Relaxed structures: amorphous Zn35Si29Sn22Ga14 oxide

A learned potential made each cell by melting and quenching, and DFT then relaxed it at 0 K.

A cell of the glass, with its volume free (Ga6O60Si11Sn8Zn13), relaxed in r2SCAN+rVV10:
98
Lattice="10.6084 0 0 0 10.6084 0 0 0 10.6084" pbc="T T T"
O 4.323 5.272 0.021
O 9.801 0.22 0.071
Ga 10.507 4.66 0.099
O 0.143 2.807 0.22
O 3.273 2.806 0.226
Si 4.428 6.853 0.342
O 6.034 7.167 0.658
Zn 5.142 3.624 0.807
Sn 7.858 5.99 0.948
O 0.751 8.967 0.932
O 6.971 4.213 1.046
O 8.561 7.887 0.965
Si 0.263 10.527 1.242
O 1.643 0.76 1.389
Sn 1.725 2.776 1.376
O 1.369 4.934 1.387
Sn 6.867 8.947 1.397
Si 5.717 1.005 1.538
O 3.611 7.524 1.554
Zn 3.153 9.547 1.57
O 7.372 0.771 1.674
O 9.42 4.871 1.822
O 5.176 10.088 1.888
O 5.077 2.252 2.326
Zn 7.974 3.553 2.647
O 10.147 10.382 2.722
Zn 0.431 8.503 2.845
O 7.24 6.417 2.928
Sn 0.416 5.225 3.135
O 1.431 3.182 3.29
O 2.257 8.938 3.31
O 7.659 9.066 3.326
Zn 3.301 7.203 3.442
Sn 8.38 0.43 3.496
O 10.033 7.085 3.521
O 9.118 2.339 3.658
O 2.919 1.026 3.967
O 6.578 4.056 3.985
Si 6.257 5.634 4.024
O 4.675 5.958 4.015
O 6.611 0.987 4.33
Zn 5.276 2.524 4.305
O 1.841 6.142 4.348
Ga 8.29 7.525 4.29
Si 2.284 2.397 4.51
O 10.067 4.758 4.817
Ga 2.66 10.029 4.754
O 3.532 3.344 4.86
O 4.264 9.281 5.146
O 6.985 6.424 5.299
O 8.887 0.141 5.442
Sn 9.922 2.89 5.495
Zn 0.298 6.713 5.494
O 1.104 2.089 5.57
Zn 3.478 5.193 5.56
O 9.233 7.764 5.974
Sn 7.043 0.707 6.249
O 1.524 9.873 6.184
O 5.367 1.876 6.417
O 8.229 2.544 6.533
Si 4.886 8.77 6.519
O 6.473 9.257 6.569
O 5.202 4.588 6.714
O 4.664 7.186 6.694
Zn 9.737 9.581 6.712
Ga 6.168 6.141 6.993
O 2.419 4.844 7.142
Si 5.228 3.132 7.436
O 10.463 3.632 7.389
O 0.236 6.256 7.403
O 8.032 4.961 7.477
Si 0.943 4.795 7.734
Si 1.51 10.452 7.727
O 10.579 0.313 7.9
O 4.323 9.524 7.874
Si 8.078 3.394 7.966
Sn 8.977 6.645 8.007
O 7.624 0.316 8.091
O 2.412 1.019 8.338
O 7.011 7.178 8.308
O 6.528 3.127 8.397
O 4.042 2.942 8.49
O 9.179 8.582 8.519
Ga 7.24 9.101 8.458
O 1.838 9.073 8.619
Si 3.386 9.054 9.126
Zn 10.319 1.621 9.286
O 8.717 2.696 9.274
Zn 3.14 4.477 9.288
O 1.21 4.815 9.346
Ga 3.727 1.397 9.618
O 3.89 7.601 9.607
Zn 7.431 1.166 9.852
O 9.195 5.796 9.925
O 6.902 9.695 10.175
Zn 9.795 8.792 10.303
O 3.576 10.17 10.305
O 5.545 1.491 10.552

A cell of the glass, with its volume free (Ga4O60Si11Sn9Zn14), relaxed in r2SCAN+rVV10:
98
Lattice="10.7496 0 0 0 10.7496 0 0 0 10.7496" pbc="T T T"
O 9.266 1.915 0.23
Si 5.946 8.965 0.253
O 1.269 0.302 0.621
Zn 3.227 0.538 0.628
O 7.404 9.537 0.738
Si 0.491 9.617 0.699
O 6.208 2.697 0.766
O 4.688 9.793 0.791
O 5.848 7.487 0.915
Si 4.575 6.574 1.332
O 8.949 7.404 1.284
O 1.475 8.493 1.314
Zn 0.093 1.59 1.524
O 2.698 4.228 1.629
O 9.911 9.884 1.628
Sn 7.931 2.156 1.655
Si 8.576 8.922 1.735
O 0.137 3.674 1.887
O 4.037 1.498 2.033
O 5.246 5.265 2.019
Zn 4.538 3.292 2.063
Zn 5.308 0.072 2.35
O 3.555 7.315 2.356
O 8.071 4.013 2.461
Si 1.521 3.862 2.715
Si 2.344 8.374 2.684
O 6.959 0.941 2.864
O 9.512 1.661 3.005
O 2.822 9.861 3.105
Ga 6.641 4.876 3.165
O 8.138 9.059 3.27
O 1.781 2.442 3.473
Zn 9.671 3.572 3.523
O 1.303 5.068 3.743
O 1.477 7.775 3.895
Zn 8.68 0.147 4.018
O 5.577 3.589 3.986
O 5.471 9.656 3.955
O 7.212 6.125 4.389
Zn 6.8 8.306 4.353
Zn 6.089 1.756 4.488
Sn 3.784 10.208 4.81
O 4.178 1.401 4.995
Ga 2.385 5.733 5.035
O 9.491 7.092 4.97
O 10.184 9.977 5.043
O 4.24 6.287 5.195
O 9.221 4.453 5.28
O 7.726 1.364 5.443
Sn 2.315 2.211 5.37
Si 8.479 5.98 5.445
Sn 0.281 8.211 5.462
Zn 4.896 4.325 5.634
O 0.095 2.399 5.848
O 2.922 4.055 5.773
O 2.051 0.116 5.872
O 3.589 8.722 6.049
O 1.553 6.774 6.223
Si 4.576 7.492 6.245
O 6.184 8.008 6.206
Zn 10.188 0.582 6.365
Si 9.956 3.601 6.55
O 7.999 6.045 6.996
O 5.751 0.264 7.21
O 5.673 4.295 7.323
Sn 7.396 1.345 7.406
O 0.176 4.536 7.412
O 2.477 1.911 7.468
O 8.754 3.007 7.478
O 10.703 8.188 7.454
Si 2.054 0.308 7.571
O 8.751 10.698 7.717
O 4.612 7.051 7.81
O 0.523 0.163 8.028
Zn 0.96 6.431 7.984
Sn 6.837 7.454 8.091
Zn 1.67 3.469 8.155
Zn 7.569 4.437 8.408
O 3.047 10.153 8.43
Ga 9.941 9.506 8.472
O 2.641 5.148 8.582
Ga 4.825 10.458 8.64
Sn 4.651 5.244 8.761
O 6.774 2.452 9.002
O 8.497 8.072 9.008
O 6.461 5.937 9.333
O 5.87 8.985 9.337
O 8.94 5.018 9.823
O 4.681 1.057 9.912
O 4.433 3.636 9.944
O 1.139 3.33 10.047
O 0.711 6.331 10.01
Si 5.525 2.436 10.057
O 10.616 8.951 10.11
Sn 9.537 6.855 10.245
Zn 9.993 3.534 10.287
Sn 2.12 4.978 10.577
O 3.773 6.18 10.705

A cell of the glass, with its volume free (Ga6O60Si11Sn8Zn13), relaxed in r2SCAN+rVV10:
98
Lattice="10.756 0 0 0 10.756 0 0 0 10.756" pbc="T T T"
Sn 7.075 9.358 0.039
O 6.022 4.29 0.121
Si 1.896 8.021 0.284
Ga 8.566 6.185 0.412
O 10.475 0.727 0.514
Zn 8.725 1.8 0.711
Zn 10.73 4.272 1.155
O 3.259 8.147 1.154
O 0.588 7.756 1.334
Si 4.46 9.205 1.322
O 2.971 3.149 1.407
Sn 10.561 9.7 1.409
Si 5.871 4.944 1.598
O 7.008 6.14 1.585
O 5.965 8.559 1.626
O 4.323 5.423 1.803
O 8.543 9.657 1.793
O 9.38 2.987 2.112
O 1.56 5.212 2.071
O 9.583 5.734 2.063
Si 3.023 4.54 2.25
O 4.035 10.219 2.5
O 6.82 0.777 2.574
O 6.341 4.031 2.866
Zn 8.32 4.507 2.948
Sn 0.419 6.646 3.056
Zn 6.678 7.543 3.127
O 0.71 10.096 3.127
Si 7.806 10.393 3.079
Zn 5.139 0.752 3.503
Zn 9.608 2.016 3.7
O 3.297 4.138 3.794
O 2.125 7.376 3.83
O 9.743 7.943 3.774
Zn 2.522 10.307 3.778
O 9.047 0.238 3.956
O 7.156 9.248 4.056
O 3.293 1.41 4.222
O 6.113 6.474 4.607
Ga 10.296 9.621 4.632
Si 3.215 2.89 4.844
Zn 5.853 4.469 4.78
O 8.397 4.959 4.83
O 0.183 5.546 4.765
Zn 9.421 6.75 5.343
O 5.77 0.474 5.366
Si 2.113 7.835 5.38
O 3.053 9.182 5.412
O 9.732 2.729 5.472
O 1.86 3.208 5.702
O 4.532 3.215 5.747
O 0.511 0.06 5.781
O 7.042 3.071 5.755
O 0.591 8.297 5.793
Si 8.526 3.729 5.877
Ga 1.368 5 6.036
Sn 7.097 9.899 6.102
Si 6.378 6.911 6.168
O 9.018 9.417 6.212
Zn 0.531 1.829 6.346
O 2.394 6.571 6.424
O 5.834 8.403 6.458
O 7.996 6.975 6.642
Sn 5.706 1.918 6.811
Zn 3.14 10.356 6.891
O 5.839 5.616 6.979
Ga 0.03 9.539 7.238
O 7.312 0.782 7.401
O 8.678 4.212 7.445
O 4.263 0.869 7.734
O 0.615 4.947 7.714
O 1.691 10.05 8.112
O 0.526 2.091 8.235
Ga 7.015 4.838 8.169
O 10.414 7.846 8.171
Zn 1.238 6.7 8.303
O 6.003 3.286 8.471
Sn 8.52 7.695 8.55
O 9.876 10.495 8.669
O 7.191 9.125 8.767
Ga 8.393 0.821 8.875
Sn 10.313 3.741 8.919
O 7.545 6.106 9.364
Sn 0.831 0.481 9.517
Zn 4.293 0.512 9.637
O 8.861 2.504 9.581
O 3.665 3.664 9.698
O 2.099 6.977 9.897
Si 5.23 3.206 9.951
O 2.524 1.305 10.253
O 9.809 5.102 10.307
O 7.678 0.439 10.533
O 1.026 3.455 10.453
O 5.304 1.787 10.599
Si 2.539 2.903 10.605
O 4.943 9.754 10.601
O 8.692 8 10.666
O 1.326 9.549 10.726

A cell of the glass, with its volume free (Ga6O60Si11Sn8Zn13), relaxed in r2SCAN+rVV10:
98
Lattice="10.7428 0 0 0 10.7428 0 0 0 10.7428" pbc="T T T"
Sn 9.258 4.093 0.146
O 9.293 10.052 0.327
Ga 1.877 3.882 0.915
O 7.933 5.911 0.891
Ga 8.866 1.051 0.976
O 0.179 4.582 0.959
O 0.833 7.391 1.046
O 2.05 2.125 1.191
O 5.329 2.052 1.152
Zn 10.688 9.153 1.249
Zn 3.242 9.343 1.162
O 1.536 10.27 1.247
O 8.177 3.003 1.505
Zn 6.452 9.223 1.585
O 5.527 5.049 1.661
Si 1.199 0.973 1.929
O 10.355 1.236 1.989
O 4.788 10.082 2.03
Si 6.848 5.857 2.126
O 3.535 7.567 2.14
O 2.605 4.935 2.245
O 7.371 0.162 2.358
O 6.475 7.392 2.597
Sn 1.813 6.735 2.663
Sn 5.395 1.043 2.884
Si 7.987 3.364 3.13
Zn 4.263 4.251 3.094
O 9.642 9.404 3.149
O 7.609 4.984 3.266
Ga 4.768 7.259 3.426
O 1.758 0.85 3.485
O 3.94 2.359 3.669
O 6.638 2.597 3.7
O 1.274 8.402 3.66
O 9.305 3.103 3.911
Ga 8.202 10.313 3.894
O 1.572 3.338 4.285
O 4.975 5.622 4.29
Si 10.541 8.608 4.251
Si 2.479 1.983 4.361
O 9.864 7.121 4.351
O 1.99 6.01 4.615
O 5.641 0.192 4.719
O 4.233 8.213 4.893
O 8.495 0.841 5.217
Si 1.358 4.627 5.233
O 7.504 9.042 5.216
Zn 6.575 5.507 5.295
Zn 6.755 1.699 5.499
O 10.521 4.834 5.526
O 10.446 9.498 5.647
Zn 9.61 2.64 5.663
Si 9.671 6.244 5.71
O 2.605 1.505 5.902
Sn 5.611 9.199 5.871
Zn 2.96 7.061 5.992
O 8.192 5.852 6.077
Zn 8.562 10.145 6.515
O 2.129 4.356 6.577
O 10.462 7.1 6.857
O 0.245 2.012 7.026
O 5.775 1.948 7.117
O 5.888 4.887 7.078
O 2.277 8.352 7.141
O 5.726 7.603 7.178
Si 1.8 1.535 7.324
O 8.481 2.7 7.31
O 4.532 10.263 7.26
Sn 0.503 9.117 7.461
O 3.65 6.063 7.783
Si 5.261 6.194 7.8
Si 5.559 0.593 7.946
Zn 6.88 3.497 7.937
O 6.942 10.412 7.924
O 1.683 0.029 7.963
O 9.561 10.558 8.167
Ga 9.659 1.744 8.33
O 2.443 2.507 8.447
Sn 2.499 4.513 8.477
Zn 3.236 9.424 8.465
Zn 10.154 6.529 8.646
O 8.467 7.956 8.646
O 1.168 5.797 9.228
O 8.777 5.255 9.313
O 0.263 8.356 9.282
O 5.707 6.055 9.404
O 5.052 0.898 9.455
Sn 8.125 9.776 9.507
O 6.331 3.247 9.826
Sn 7.47 6.796 9.869
O 9.643 2.274 10.09
Ga 1.66 7.418 10.08
O 3.149 8.489 10.112
O 3.182 4.364 10.345
O 7.372 0.853 10.474
Si 6.007 1.774 10.472
Zn 5.044 4.511 10.645
O 6.834 8.586 10.592

A cell of the glass, with its volume free (Ga4O60Si11Sn9Zn14), relaxed in r2SCAN+rVV10:
98
Lattice="10.6936 0 0 0 10.6936 0 0 0 10.6936" pbc="T T T"
O 2.962 2.263 0.099
Zn 7.806 9.698 0.083
O 6.095 8.43 0.349
Si 1.153 9.455 0.379
O 5.386 1.02 0.493
O 8.12 4.87 0.733
Sn 7.368 6.773 0.744
Sn 2.397 6.969 0.662
O 0.217 4.397 0.762
Si 7.774 3.3 0.976
O 9.2 2.542 1.057
O 2.499 8.963 1.237
O 10.552 9.592 1.355
O 0.554 1.693 1.629
Zn 9.577 0.586 1.838
O 7.68 10.609 1.845
Si 10.658 3.229 1.873
Sn 2.521 1.957 1.994
O 5.97 6.191 1.986
O 0.788 6.894 2.045
O 3.358 5.886 2.058
O 6.986 2.852 2.307
O 8.305 7.67 2.384
Sn 5.883 1.096 2.47
Ga 10.119 8.079 2.466
O 4.305 2.384 2.769
O 1.544 3.58 2.756
Zn 6.831 8.92 2.834
O 5.215 9.981 2.931
Si 4.721 6.163 2.978
Zn 3.385 9.328 2.984
Zn 1.656 5.462 3.064
O 2.357 0.377 3.211
O 9.746 3.723 3.186
O 4.38 7.592 3.687
O 9.559 0.777 3.84
Zn 8.241 2.279 3.859
O 4.903 5.048 4.133
O 10.482 8.909 4.143
O 6.593 1.25 4.428
Zn 3.956 3.36 4.401
Ga 9.779 4.625 4.786
O 6.722 8.409 4.845
O 1.507 6.034 4.872
Si 10.093 10.351 4.871
O 9.565 6.394 5.028
Ga 2.528 0.37 5.072
O 3.033 9.313 5.089
O 8.277 3.615 5.311
Zn 7.199 10.306 5.288
O 3.743 1.687 5.482
Zn 7.952 7.132 5.572
Zn 0.463 7.573 5.583
Sn 4.758 8.478 5.554
O 0.765 0.128 5.683
O 0.401 3.962 6.024
O 3.138 4.234 6.008
O 8.964 10.048 6.012
Si 1.751 5.022 6.142
Zn 4.909 5.301 6.137
O 5.546 10.174 6.458
Sn 5.332 1.45 6.61
O 5.896 3.511 6.602
Si 7.518 3.242 6.693
O 6.628 6.125 6.739
O 4.063 7.028 6.688
O 7.377 1.619 6.966
O 0.631 8.435 7.344
O 1.515 5.845 7.482
O 10.166 1.367 7.622
Ga 10.422 3.129 7.586
O 2.512 0.602 7.71
O 8.439 7.505 7.67
O 8.602 3.799 7.801
Sn 0.706 10.477 7.825
Zn 8.526 0.277 7.906
Si 6.95 6.957 8.097
Zn 2.961 6.745 8.269
O 5.935 8.178 8.435
O 5.077 1.668 8.688
Sn 10.023 7.812 8.899
O 9.813 9.838 8.945
O 0.702 3.478 9.03
O 7.292 0.31 9.443
Zn 8.419 4.786 9.419
O 10.144 5.794 9.377
O 6.937 6.034 9.446
Sn 3.289 0.838 9.532
O 4.256 9.839 9.568
Si 5.045 8.489 9.781
Si 6.236 1.449 9.894
Si 0.651 4.784 9.947
O 3.895 7.305 9.921
O 2.083 5.52 10.069
O 1.465 10.664 10.061
O 0.994 8.082 10.159
O 7.027 2.853 10.258
O 8.699 7.963 10.469

A cell of the glass, with its volume free (Ga6O60Si11Sn8Zn13), relaxed in r2SCAN+rVV10:
98
Lattice="10.7008 0 0 0 10.7008 0 0 0 10.7008" pbc="T T T"
O 2.676 9.089 0.058
Si 7.811 3.089 0.213
O 5.149 6.316 0.345
O 4.354 3.706 0.36
O 7.393 4.629 0.414
O 2.361 5.42 0.383
O 5.334 8.89 0.371
O 9.423 2.829 0.499
Ga 0.858 9.09 0.548
O 1.195 2.658 0.776
Zn 3.746 7.611 0.774
O 9.86 5.821 0.86
Si 9.066 7.187 0.865
Ga 2.688 3.75 1.291
O 7.011 2.267 1.398
Zn 5.741 4.776 1.438
O 10.097 8.358 1.434
Zn 0.12 1.094 1.688
Sn 5.036 1.067 1.852
O 7.795 7.242 1.926
Sn 6.495 8.666 1.994
O 6.736 10.599 2.112
O 3.595 2.398 2.332
O 1.201 10.164 2.272
O 3.011 7.507 2.536
O 3.881 10.345 2.798
O 9.401 0.675 2.955
O 2.885 4.75 3.033
Ga 7.627 1.447 3.059
Zn 0.279 8.276 3.229
O 5.824 4.73 3.341
Si 2.361 10.553 3.361
Si 2.5 6.28 3.465
O 5.73 1.8 3.729
O 0.885 6.498 3.733
O 5.725 8.256 3.742
Sn 4.424 3.453 3.844
O 2.013 1.245 4.082
O 10.656 3.784 4.299
O 9.562 8.871 4.261
O 8.16 2.725 4.354
Ga 3.965 8.473 4.365
Si 9.324 10.431 4.355
Zn 7.395 4.522 4.456
O 2.238 9.329 4.472
O 7.742 0.022 4.724
O 3.339 6.711 4.816
O 8.418 6.066 4.998
Sn 10.526 5.517 5.255
Zn 6.717 9.172 5.324
O 10.409 0.395 5.4
Sn 9.955 2.436 5.618
O 3.774 3.248 5.63
Ga 2.55 1.917 5.725
Zn 6.768 1.866 5.736
O 4.829 9.235 5.931
Zn 1.347 9.893 6.235
O 6.593 3.92 6.344
O 1.53 5.29 6.281
O 5.119 6.181 6.515
Si 8.471 6.902 6.452
O 3.13 0.39 6.585
O 10.069 6.98 6.622
O 1.085 2.406 6.681
O 7.74 8.32 6.74
O 8.447 1.903 6.871
O 9.912 4.175 6.872
Sn 3.15 6.294 6.854
O 2.25 8.166 6.909
O 5.819 0.74 7.027
Si 4.554 10.449 7.002
Si 6.151 5.203 7.23
O 7.656 5.908 7.542
Ga 1.106 4.021 7.644
Zn 8.309 3.642 7.827
O 2.927 4.498 8.132
O 1.167 10.259 8.249
Zn 7.599 0.91 8.358
O 9.256 10.423 8.471
O 4.311 9.798 8.567
Zn 8.204 8.836 8.694
O 5.741 4.948 8.779
O 3.531 6.963 8.818
Sn 2.307 8.614 8.834
Si 10.637 0.25 9.073
O 0.026 1.88 9.09
O 6.796 10.117 9.331
O 7.594 2.651 9.362
O 0.36 4.298 9.401
Sn 3.933 5.156 9.749
O 0.66 7.838 9.732
Si 5.306 10.087 9.92
Zn 6.902 6.138 9.968
O 8.285 7.517 10.115
Si 0.08 2.972 10.298
Zn 0.647 6.019 10.402
O 4.775 0.733 10.631
O 0.074 10.665 10.678
